Relaxed structures from a DFT study of randomly placed interstitial H atoms in W (Im-3m); 3.0 per 100 lattice sites

They can include metastable forms, forms that only their symmetry keeps from distorting, and reference structures, such as a clean host or a free molecule. Many lattices were held, and may come from another functional. Learned potentials proposed many of the starting structures, and made any amorphous part.

A periodic cell (6 H and 200 W atoms), relaxed in PBEsol with the lattice free:
206
Lattice="-3.146 -6.2891 -12.597 3.1437 -12.5822 6.3011 -14.1864 -1.5785 4.7344" pbc="T T T"
W -4.723 -7.866 -11.022
W -6.289 -9.429 -9.45
W -3.145 -9.433 -9.449
W -6.306 -6.301 -9.442
W -3.146 -6.298 -9.438
W -1.582 -14.145 -7.877
W -7.811 -10.975 -7.869
W -4.715 -11.008 -7.871
W -1.573 -11.004 -7.873
W -14.176 -7.872 -7.868
W -11.031 -7.861 -7.866
W -7.878 -7.863 -7.87
W -4.714 -7.869 -7.876
W -4.719 -4.72 -7.876
W -6.301 -15.726 -6.291
W -3.155 -15.724 -6.297
W -12.613 -12.58 -6.284
W -6.298 -12.585 -6.291
W -3.15 -12.579 -6.295
W -15.759 -9.443 -6.287
W -12.613 -9.433 -6.284
W -9.451 -9.43 -6.283
W -6.289 -9.437 -6.288
W -3.146 -9.436 -6.296
W -6.267 -6.355 -6.294
W -12.599 -6.296 -6.288
W -9.461 -6.302 -6.291
W -3.145 -6.288 -6.295
H -7.086 -4.719 -6.296
W -9.446 -12.606 -6.224
W -7.885 -17.307 -4.709
W -4.741 -17.303 -4.724
W -1.645 -17.332 -4.721
H -0.006 -16.516 -4.718
W -14.193 -14.152 -4.71
W -11.034 -14.161 -4.707
W -7.875 -14.164 -4.707
W -4.731 -14.156 -4.719
W -1.585 -14.145 -4.72
W -14.185 -11.012 -4.714
W -11.034 -11.008 -4.713
W -7.872 -11.008 -4.713
W -4.724 -11.012 -4.722
W -1.577 -11.01 -4.725
W -14.175 -7.873 -4.707
W -11.031 -7.866 -4.715
W -7.88 -7.866 -4.715
W -4.72 -7.871 -4.716
W -1.582 -7.855 -4.727
W -7.911 -4.72 -4.657
W -4.718 -4.717 -4.712
W -1.575 -4.716 -4.722
W -9.462 -18.878 -3.137
W -6.317 -18.883 -3.146
W -12.608 -15.726 -3.14
W -9.459 -15.733 -3.136
W -6.313 -15.726 -3.15
W -3.154 -15.721 -3.143
W -0.001 -15.694 -3.082
W -12.608 -12.585 -3.146
W -9.456 -12.586 -3.135
W -6.307 -12.585 -3.145
W -3.155 -12.58 -3.147
W -0.01 -12.584 -3.147
W -15.758 -9.439 -3.139
W -12.608 -9.441 -3.141
W -9.456 -9.44 -3.143
W -6.306 -9.438 -3.147
W -3.158 -9.434 -3.147
W -0.063 -9.4 -3.149
W -15.754 -6.298 -3.134
W -12.607 -6.294 -3.139
W -9.463 -6.3 -3.135
W -6.302 -6.295 -3.145
W -3.154 -6.288 -3.146
W -6.301 -3.145 -3.143
W -3.151 -3.146 -3.144
W -14.19 -17.273 -1.622
W -11.034 -17.304 -1.565
W -7.889 -17.303 -1.563
W -4.767 -17.3 -1.63
W -14.193 -14.161 -1.571
W -11.031 -14.166 -1.572
W -7.884 -14.162 -1.566
W -4.733 -14.156 -1.575
W -1.574 -14.14 -1.566
W -14.19 -11.009 -1.568
W -11.031 -11.011 -1.572
W -7.88 -11.014 -1.571
W -4.729 -11.014 -1.58
W -1.579 -11.007 -1.57
W -14.185 -7.866 -1.564
W -11.036 -7.867 -1.569
W -7.882 -7.865 -1.573
W -4.729 -7.867 -1.575
W -1.586 -7.854 -1.57
W -14.182 -4.723 -1.562
W -11.036 -4.724 -1.564
W -7.883 -4.722 -1.562
W -4.73 -4.719 -1.57
W -1.577 -4.716 -1.573
W -1.577 -1.574 -1.572
W -12.612 -12.619 -0.056
W -12.551 -18.91 0.015
W -12.602 -15.727 0.014
W -9.459 -15.733 0.011
W -6.318 -15.723 0.008
W -3.122 -15.665 0.008
W 0 -15.724 0.014
W -9.457 -12.589 0.005
W -6.312 -12.591 -0.004
W -3.15 -12.582 -0.004
W -0.007 -12.584 0.015
W -12.614 -9.431 -0.001
W -9.455 -9.434 -0.009
W -6.308 -9.437 -0.005
W -3.15 -9.433 -0.001
W -0.005 -9.431 0.005
W -12.613 -6.294 0.01
W -9.461 -6.292 0.004
W -6.305 -6.293 -0.005
W -3.154 -6.288 0.001
W -0.004 -6.286 -0.001
W -9.459 -3.151 0.009
W -6.305 -3.151 0.002
W -3.153 -3.146 0.002
W -0.004 -3.144 0
W -0.002 -0.009 -0.006
W -4.729 -11.046 1.513
W -11.036 -17.302 1.592
W -7.891 -17.303 1.587
W -11.028 -14.167 1.586
W -7.884 -14.161 1.584
W -4.735 -14.161 1.583
W 1.571 -14.154 1.585
W -1.575 -14.147 1.588
H -12.617 -11.813 1.584
W -10.983 -10.985 1.573
W -7.876 -11.018 1.574
W -1.577 -11.008 1.577
W 1.571 -11.009 1.587
W -14.191 -7.862 1.584
W -11.045 -7.855 1.574
W -7.892 -7.86 1.563
W -4.724 -7.864 1.56
W -1.572 -7.855 1.572
W -14.188 -4.722 1.587
W -11.039 -4.721 1.583
W -7.887 -4.718 1.579
W -4.725 -4.716 1.574
W -1.576 -4.718 1.575
W -7.883 -1.58 1.584
W -4.73 -1.578 1.579
W -9.492 -9.431 3.096
W -6.362 -9.408 3.143
W -9.467 -6.29 3.149
W -6.299 -6.311 3.084
W -3.151 -6.289 3.149
W -0.003 -6.286 3.15
W -6.305 -3.14 3.146
W -12.607 -15.728 3.174
W -9.464 -15.732 3.162
W -6.318 -15.729 3.166
W -12.612 -12.616 3.226
W -9.463 -12.591 3.159
W -6.311 -12.604 3.151
W -3.15 -12.592 3.156
W -0.004 -12.582 3.159
H -4.735 -10.238 3.152
W -12.62 -9.43 3.166
W -3.096 -9.405 3.153
W 0 -9.434 3.152
W -12.615 -6.294 3.158
W -12.614 -3.15 3.16
W -9.468 -3.144 3.152
W -11.032 -14.168 4.746
W -7.886 -14.169 4.735
W -4.734 -14.166 4.734
W -1.584 -14.158 4.731
W -7.854 -11.081 4.736
W -11.042 -11.019 4.736
W -1.582 -11.012 4.732
W 1.563 -11.013 4.728
H -8.667 -9.44 4.731
W -11.049 -7.856 4.734
W -4.717 -7.864 4.738
W -1.57 -7.856 4.732
W -7.869 -7.803 4.737
H -6.302 -5.5 4.727
W -11.045 -4.717 4.733
W -7.944 -4.682 4.732
W -4.729 -11.047 4.795
W -9.465 -15.733 6.313
W -9.467 -12.591 6.315
W -6.312 -12.604 6.321
W -3.158 -12.595 6.312
W -0.017 -12.592 6.299
W -12.618 -9.439 6.309
W -6.304 -9.442 6.318
W -12.615 -6.294 6.309
W -9.494 -9.44 6.369
W -11.042 -14.161 7.888
W -7.893 -14.163 7.885
W -11.046 -11.018 7.886
W -7.886 -11.02 7.886
W -9.465 -12.59 9.46

A periodic cell (6 H and 200 W atoms), relaxed in PBEsol with the lattice free:
206
Lattice="0.0023 -6.2862 -12.59 -12.6071 -6.2946 3.154 -6.3053 12.5944 -6.3048" pbc="T T T"
W -7.878 4.734 -17.32
W -15.761 0.016 -15.74
W -12.611 0.018 -15.74
W -9.459 0.02 -15.739
W -6.3 0.019 -15.741
W -12.607 3.163 -15.738
W -9.455 3.162 -15.743
W -6.304 3.164 -15.746
W -6.303 6.306 -15.749
W -17.336 -1.557 -14.167
W -14.188 -1.556 -14.167
W -11.042 -1.55 -14.164
W -7.87 -1.557 -14.159
W -4.734 -1.571 -14.167
W -17.333 1.584 -14.168
W -14.184 1.586 -14.167
W -11.032 1.587 -14.17
W -7.879 1.583 -14.17
W -4.729 1.59 -14.173
W -11.029 4.732 -14.169
W -7.878 4.732 -14.173
W -4.728 4.735 -14.174
W -12.613 -6.294 -12.579
W -9.451 -6.291 -12.568
W -6.288 -6.296 -12.574
W -3.145 -6.289 -12.584
W -15.764 -3.123 -12.598
W -12.608 -3.122 -12.592
W -6.299 -3.138 -12.58
W -3.15 -3.145 -12.587
W -15.761 0.013 -12.594
W -12.611 0.015 -12.594
W -9.455 0.013 -12.597
W -6.305 0.007 -12.596
W -3.214 -0.026 -12.592
W -15.756 3.155 -12.596
W -12.607 3.159 -12.598
W -9.455 3.155 -12.605
W -6.304 3.156 -12.603
W -9.452 6.302 -12.601
W -6.302 6.305 -12.603
W -6.303 9.444 -12.604
W -9.454 -3.101 -12.525
W -14.187 -4.675 -11.074
W -14.185 -7.87 -11.016
W -11.02 -7.87 -11.013
W -7.873 -7.86 -11.009
W -4.722 -7.861 -11.008
W -11.034 -4.711 -11.012
W -7.873 -4.716 -11.007
W -4.723 -4.715 -11.012
W -1.572 -4.715 -11.017
W -14.186 -1.556 -11.019
W -11.038 -1.554 -11.008
W -7.873 -1.559 -11.006
W -4.733 -1.576 -11.009
W -1.574 -1.579 -11.009
W -17.334 1.581 -11.024
W -14.185 1.583 -11.023
W -11.04 1.577 -11.032
W -7.871 1.574 -11.034
W -4.724 1.581 -11.021
W -14.184 4.729 -11.026
W -11.036 4.734 -11.03
W -7.873 4.732 -11.037
W -4.724 4.733 -11.03
W -7.877 7.879 -11.031
W -9.456 0.008 -9.451
W -9.459 3.122 -9.519
W -6.291 3.146 -9.467
W -12.614 3.155 -9.456
W -12.62 6.311 -9.457
W -9.459 6.315 -9.464
W -6.288 6.317 -9.466
W -6.301 9.451 -9.456
W -12.604 -9.44 -9.436
W -9.45 -9.436 -9.434
W -12.543 -6.322 -9.435
W -9.448 -6.288 -9.434
W -6.299 -6.29 -9.437
W -3.147 -6.29 -9.44
H -14.181 -5.507 -9.444
W -15.767 -3.129 -9.444
W -12.6 -3.132 -9.441
W -9.453 -3.139 -9.437
W -6.301 -3.147 -9.437
W -3.152 -3.147 -9.442
W -15.759 0.01 -9.448
W -12.613 0.009 -9.447
W -6.3 0.004 -9.448
W -3.154 0 -9.446
W -15.76 3.156 -9.449
W -3.158 3.161 -9.445
W -7.807 4.73 -7.951
W -11.019 -7.872 -7.859
W -7.876 -7.863 -7.863
W -11.029 -4.714 -7.861
W -7.877 -4.717 -7.867
W -4.724 -4.72 -7.87
W -1.573 -4.719 -7.871
W -14.187 -1.559 -7.872
W -11.034 -1.565 -7.872
W -7.874 -1.569 -7.87
W -4.724 -1.572 -7.871
W -1.58 -1.58 -7.877
W -17.332 1.587 -7.878
W -14.188 1.587 -7.876
W -11.048 1.583 -7.884
W -7.862 1.578 -7.883
W -4.724 1.578 -7.872
H -9.458 3.948 -7.875
W -17.332 4.727 -7.872
W -14.189 4.733 -7.877
W -4.722 4.73 -7.883
W -11.1 4.764 -7.883
W -11.041 7.888 -7.882
W -7.878 7.889 -7.888
W -14.183 -4.684 -7.808
W -9.452 0.038 -6.363
W -12.604 -9.442 -6.292
W -12.602 -6.297 -6.294
W -9.451 -6.289 -6.292
W -6.301 -6.29 -6.294
W -6.291 -3.152 -6.301
W -12.61 -3.14 -6.296
W -9.452 -3.148 -6.303
W -3.147 -3.148 -6.297
W -15.758 0.013 -6.301
W -12.612 0.012 -6.303
W -6.297 0.004 -6.301
W -3.153 -0.004 -6.3
W -6.291 3.14 -6.298
W -15.757 3.159 -6.301
W -12.614 3.155 -6.298
W -3.156 3.155 -6.3
H -7.884 5.516 -6.308
W -15.755 6.298 -6.29
W -12.624 6.313 -6.295
W -9.522 6.345 -6.295
W -6.236 6.34 -6.299
W -9.455 9.45 -6.301
W -6.302 9.455 -6.304
W -9.464 3.119 -6.238
W -11.023 -7.875 -4.724
W -14.194 -4.717 -4.722
W -11.023 -4.722 -4.724
W -7.876 -4.72 -4.721
W -4.724 -4.718 -4.724
W -14.199 -1.559 -4.729
W -11.091 -1.591 -4.728
W -7.813 -1.606 -4.723
W -4.72 -1.576 -4.723
W -1.577 -1.574 -4.72
H -9.445 -0.774 -4.725
W -17.326 1.593 -4.73
W -14.19 1.582 -4.725
W -11.053 1.577 -4.714
W -7.859 1.569 -4.712
W -4.726 1.572 -4.72
W -1.64 1.573 -4.688
W -17.335 4.728 -4.723
W -14.187 4.729 -4.724
W -11.047 4.736 -4.726
W -7.87 4.701 -4.669
W -4.726 4.723 -4.723
W -14.184 7.877 -4.72
W -11.043 7.885 -4.72
W -7.878 7.885 -4.72
W -4.721 7.885 -4.723
W -12.608 -6.356 -3.178
W -12.62 -3.091 -3.171
W -12.616 3.159 -3.15
W -9.465 3.176 -3.19
W -3.158 6.296 -3.15
W -9.454 -6.293 -3.148
W -6.295 -3.153 -3.142
W -9.454 -3.146 -3.139
W -3.149 -3.147 -3.147
W -15.758 0.011 -3.146
W -12.624 0.003 -3.146
W -9.457 0.024 -3.085
W -6.289 -0.009 -3.144
W -3.158 -0.008 -3.139
W -6.297 3.143 -3.141
W -15.758 3.159 -3.15
W -3.163 3.15 -3.138
H -12.608 -4.726 -2.35
W -7.878 -4.717 -1.568
W -14.196 -1.57 -1.569
W -11.034 -1.58 -1.563
W -7.871 -1.58 -1.567
W -4.721 -1.578 -1.568
W -1.575 -1.574 -1.571
W -11.108 1.549 -1.561
W -7.807 1.545 -1.556
W -14.194 1.581 -1.575
W -4.72 1.569 -1.566
W -1.576 1.573 -1.567
H -9.455 2.344 -1.557
W -10.969 -4.721 -1.536
W -12.608 -6.303 0.014
W -12.61 -3.143 0.016
W -9.446 -3.14 0.014
W -6.303 -3.144 0.009
W 0 0.001 -0.001
W -11.03 -4.722 1.584

A periodic cell (6 H and 200 W atoms), relaxed in PBEsol with the lattice free:
206
Lattice="-0.0003 12.6041 6.3013 -0.0001 6.3035 -12.6054 -15.7281 0.0004 0" pbc="T T T"
W -3.146 6.302 -12.603
W -14.151 7.875 -11.033
W -11.009 7.878 -11.031
W -7.869 7.878 -11.03
W -4.725 7.871 -11.033
W -1.561 7.866 -11.041
W -15.726 6.3 -9.463
W -12.581 6.301 -9.459
W -9.44 6.303 -9.455
W -6.302 6.294 -9.459
W -3.145 6.299 -9.46
W -15.711 9.443 -9.463
W -3.122 9.44 -9.525
W -12.576 9.454 -9.46
W -9.437 9.454 -9.455
W -6.305 9.454 -9.463
H -1.562 11.809 -9.462
W -12.572 12.605 -9.453
W -9.438 12.603 -9.453
W -14.149 4.717 -7.89
W -11.009 4.726 -7.882
W -7.869 4.726 -7.88
W -4.723 4.721 -7.88
W -1.58 4.715 -7.889
W -4.756 7.815 -7.876
W -14.145 7.874 -7.891
W -11.007 7.876 -7.882
W -7.871 7.876 -7.879
W -1.572 7.861 -7.889
H -3.923 9.451 -7.881
W -14.144 11.034 -7.882
W -11.009 11.029 -7.881
W -7.873 11.029 -7.878
W -4.759 11.083 -7.872
W -14.143 14.19 -7.87
W -11.009 14.182 -7.875
W -7.88 14.18 -7.866
W -4.737 14.182 -7.858
W -1.567 14.183 -7.861
W -1.568 11.013 -7.815
W -9.439 3.154 -6.303
W -6.294 3.154 -6.303
W -3.147 3.155 -6.303
W 0.001 6.235 -6.337
W -12.578 6.294 -6.31
W -9.437 6.3 -6.306
W -6.302 6.293 -6.298
W -3.147 6.295 -6.301
W -15.713 9.508 -6.327
W -12.576 9.454 -6.314
W -9.437 9.453 -6.307
W -6.304 9.451 -6.295
W -15.719 12.616 -6.299
W -12.579 12.608 -6.305
W -9.442 12.607 -6.303
W -6.307 12.613 -6.292
W -3.149 12.611 -6.289
W -15.726 15.759 -6.301
W -12.581 15.76 -6.301
W -9.443 15.76 -6.299
W -6.3 15.761 -6.291
W -3.15 15.757 -6.294
W -3.122 9.448 -6.232
H -0.002 7.87 -5.519
W -14.149 4.722 -4.727
W -11.007 4.724 -4.729
W -7.868 4.726 -4.726
W -4.723 4.725 -4.727
W -1.576 4.723 -4.727
W -14.092 7.866 -4.705
W -10.996 7.868 -4.738
W -7.868 7.875 -4.731
W -4.732 7.871 -4.721
W -1.627 7.866 -4.682
W -14.151 11.035 -4.724
W -11.004 11.033 -4.732
W -7.867 11.03 -4.729
W -4.727 11.033 -4.721
W -1.57 11.034 -4.707
W -14.154 14.184 -4.728
W -11.01 14.184 -4.727
W -7.869 14.185 -4.726
W -4.723 14.184 -4.723
W -1.573 14.182 -4.727
W -14.154 17.331 -4.731
W -11.011 17.334 -4.728
W -7.87 17.334 -4.727
W -4.721 17.331 -4.729
W -1.573 17.33 -4.731
W -12.579 3.15 -3.151
W -15.724 3.15 -3.156
W -9.437 3.153 -3.15
W -6.294 3.154 -3.152
W -3.147 3.157 -3.152
W -9.436 6.297 -3.153
W -6.297 6.3 -3.152
W -12.568 9.426 -3.209
W -9.436 9.452 -3.16
W -6.297 9.454 -3.157
W -12.579 12.617 -3.161
W -9.432 12.618 -3.16
W -6.295 12.611 -3.154
W -0.006 12.62 -3.159
W -12.58 15.756 -3.154
W -9.439 15.76 -3.153
W -6.296 15.758 -3.152
W -3.151 15.758 -3.154
W 0 15.757 -3.158
W -15.725 6.287 -3.143
W -12.57 6.289 -3.146
W -3.156 6.294 -3.142
W -15.726 9.458 -3.145
W -3.156 9.459 -3.136
W -3.148 12.61 -3.149
W -14.148 1.575 -1.578
W -11.008 1.577 -1.575
W -7.869 1.579 -1.573
W -4.728 1.585 -1.568
W -1.564 1.582 -1.571
W -14.148 4.726 -1.578
W -11.008 4.724 -1.575
W -7.867 4.725 -1.576
W -4.723 4.724 -1.576
W -1.569 4.724 -1.585
W -14.156 7.867 -1.574
W -10.998 7.868 -1.575
W -7.873 7.872 -1.588
W -4.722 7.875 -1.578
W -1.572 7.876 -1.573
H -12.58 10.24 -1.572
W -7.87 11.039 -1.588
W -4.721 11.037 -1.583
W -1.576 11.034 -1.577
W -14.212 11.065 -1.578
W -10.947 11.067 -1.577
W -14.153 14.187 -1.58
W -11.009 14.188 -1.577
W -7.866 14.189 -1.578
W -4.722 14.186 -1.579
W -1.574 14.185 -1.581
W -6.334 9.453 -0.07
W -12.581 0 -0.001
W -9.44 0.004 0.003
W -6.296 0.002 0.003
W -15.714 3.142 -0.014
W -12.578 3.148 -0.002
W -3.149 3.142 -0.015
W -9.438 3.151 -0.001
W -6.296 3.151 -0.002
W -15.718 6.303 -0.006
W -12.576 6.295 0
W -9.437 6.299 0
W -6.302 6.297 -0.007
W -3.142 6.292 -0.01
W -15.719 9.447 -0.005
W -3.138 9.448 -0.015
W -9.44 9.452 0.001
W -15.726 12.621 -0.004
W -12.579 12.617 0.006
W -9.432 12.617 0.003
W -6.306 12.62 -0.014
W -3.141 12.627 -0.016
W -15.726 15.753 -0.006
W -12.582 15.754 -0.003
W -12.576 9.424 0.061
W -1.561 4.697 1.502
W -1.509 11.03 1.543
W -4.755 11.104 1.537
W -14.147 4.723 1.569
W -11.007 4.725 1.575
W -7.867 4.724 1.574
W -4.725 4.719 1.568
W -4.7 7.818 1.566
W -14.145 7.879 1.579
W -11.001 7.872 1.584
W -7.878 7.871 1.574
W -1.562 7.882 1.563
H -5.517 9.448 1.576
W -14.15 11.036 1.576
W -11.003 11.035 1.579
W -7.878 11.042 1.575
W -14.152 14.184 1.574
W -11.008 14.184 1.577
W -7.867 14.188 1.577
W -4.724 14.192 1.571
W -1.567 14.188 1.573
H -3.136 11.024 2.384
W -15.662 6.333 3.15
W -6.312 6.307 3.151
W -3.202 6.318 3.156
W -3.141 9.388 3.195
W -15.724 9.456 3.156
W -12.579 9.456 3.159
W -9.443 9.456 3.156
W -6.33 9.454 3.219
W -15.724 12.611 3.152
W -12.581 12.605 3.152
W -9.439 12.61 3.153
W -6.3 12.615 3.158
W -3.142 12.674 3.184
W -14.151 11.031 4.725
W -11.011 11.033 4.727
W -7.878 11.038 4.737
W -4.727 11.036 4.739
W -1.563 11.03 4.735
W -15.724 12.601 6.299
